Relaxed structures: Fm-3m PbS(100) on Pnma LaAsTe(101)

3 cells of PbS(100) on 1 of LaAsTe(101), with [011] along [010]; the film is strained by +3.3% and −0.5% in the plane and −0.2% along its normal. The learned potential PET-MAD placed the film on the substrate, for up to three pairs of terminations. DFT then relaxed up to 6 Å on each side of the interface, with the rest of the substrate held and the rest of the film rigid, and the same atoms of each slab alone.

The interface (16 As, 16 La, 24 Pb, 24 S and 16 Te atoms), relaxed in r2SCAN+rVV10:
96
Lattice="4.1834 0 0 0 13.0274 0 0 0 61.44" pbc="T T F"
Te 3.124 1.297 6.868
La 1.031 3.659 7.393
Te 1.055 6.737 8.107
As 3.126 10.321 8.929
La 1.04 12.833 8.968
As 3.119 4.44 9.494
As 1.038 2.943 10.178
La 3.142 7.63 10.406
As 1.037 10.194 10.457
Te 3.135 0.506 11.334
La 3.138 3.692 12.467
Te 1.046 6.168 12.525
Te 3.138 9.535 13.258
La 1.046 12.012 13.315
Te 1.046 2.138 14.418
As 3.138 5.563 15.235
La 1.046 8.066 15.273
As 3.138 12.712 15.719
As 1.046 11.23 16.345
La 3.138 2.849 16.791
As 1.046 5.352 16.829
Te 3.138 8.777 17.646
La 3.138 11.931 18.749
Te 1.046 1.379 18.806
Te 3.138 4.747 19.539
La 1.046 7.223 19.596
Te 1.046 10.376 20.699
As 3.138 0.774 21.516
La 1.046 3.278 21.554
As 3.138 7.924 22
As 1.046 6.442 22.626
As 1.046 0.564 23.11
La 3.138 11.088 23.072
Te 3.138 3.989 23.927
La 3.138 7.142 25.03
Te 1.046 9.618 25.087
Te 3.138 12.986 25.82
La 1.046 2.435 25.877
Te 1.046 5.584 26.89
As 3.137 9.043 27.787
La 1.046 11.576 27.969
As 3.138 3.098 28.265
As 1.046 1.629 28.941
La 3.138 6.308 29.174
As 1.047 8.836 29.395
Te 3.138 12.35 30.374
Te 1.046 4.897 31.105
La 3.138 2.444 31.229
S 1.044 1.916 33.439
Pb 3.128 12.733 33.62
Pb 3.13 8.796 33.843
Pb 3.132 4.778 33.889
S 1.041 10.732 33.922
S 1.042 6.651 34.093
Pb 1.041 2.126 36.539
S 3.132 0.042 36.682
S 3.132 4.348 36.662
S 3.132 8.726 36.656
Pb 1.04 10.916 36.739
Pb 1.04 6.562 36.823
Pb 3.132 0.025 39.734
S 1.041 2.197 39.734
Pb 3.132 4.368 39.734
S 1.041 6.539 39.734
Pb 3.132 8.71 39.734
S 1.041 10.882 39.734
S 3.132 0.025 42.7
Pb 1.041 2.197 42.7
S 3.132 4.368 42.7
Pb 1.041 6.539 42.7
S 3.132 8.71 42.7
Pb 1.041 10.882 42.7
Pb 3.132 0.025 45.665
S 1.041 2.197 45.665
Pb 3.132 4.368 45.665
S 1.041 6.539 45.665
Pb 3.132 8.71 45.665
S 1.041 10.882 45.665
S 3.132 0.025 48.63
Pb 1.041 2.197 48.63
S 3.132 4.368 48.63
Pb 1.041 6.539 48.63
S 3.132 8.71 48.63
Pb 1.041 10.882 48.63
Pb 3.131 0.029 51.741
Pb 3.131 4.371 51.741
Pb 3.131 8.714 51.741
S 1.041 2.195 51.778
S 1.041 6.538 51.778
S 1.041 10.88 51.778
S 3.143 0.005 54.498
Pb 1.053 2.195 54.528
S 3.143 4.348 54.498
Pb 1.053 6.538 54.528
S 3.143 8.69 54.498
Pb 1.053 10.88 54.528

The strained slab of Fm-3m PbS(100) alone (24 Pb and 24 S atoms), relaxed in r2SCAN+rVV10:
48
Lattice="4.1834 0 0 0 13.0274 0 0 0 34.56" pbc="T T F"
Pb 3.123 4.226 6.928
Pb 3.128 8.568 6.931
Pb 3.126 12.909 6.931
S 1.033 2.292 6.975
S 1.036 6.635 6.97
S 1.034 10.973 6.97
S 3.126 0.04 9.697
Pb 1.033 2.177 9.74
S 3.13 4.378 9.697
Pb 1.042 6.516 9.736
S 3.126 8.724 9.694
Pb 1.032 10.864 9.74
S 1.031 2.169 12.839
Pb 3.123 4.34 12.839
S 1.031 6.511 12.839
Pb 3.123 8.683 12.839
S 1.031 10.854 12.839
Pb 3.123 13.025 12.839
Pb 1.031 2.169 15.804
S 3.123 4.34 15.804
Pb 1.031 6.511 15.804
S 3.123 8.683 15.804
Pb 1.031 10.854 15.804
S 3.123 13.025 15.804
S 1.031 2.169 18.769
Pb 3.123 4.34 18.769
S 1.031 6.511 18.769
Pb 3.123 8.683 18.769
S 1.031 10.854 18.769
Pb 3.123 13.025 18.769
Pb 1.031 2.169 21.735
S 3.123 4.34 21.735
Pb 1.031 6.511 21.735
S 3.123 8.683 21.735
Pb 1.031 10.854 21.735
S 3.123 13.025 21.735
Pb 3.122 0.001 24.845
Pb 3.122 4.344 24.845
Pb 3.122 8.686 24.845
S 1.031 2.168 24.882
S 1.031 6.51 24.882
S 1.031 10.853 24.882
Pb 1.044 2.167 27.632
S 3.134 4.32 27.602
Pb 1.044 6.51 27.632
S 3.134 8.662 27.602
Pb 1.044 10.852 27.632
S 3.134 13.005 27.602
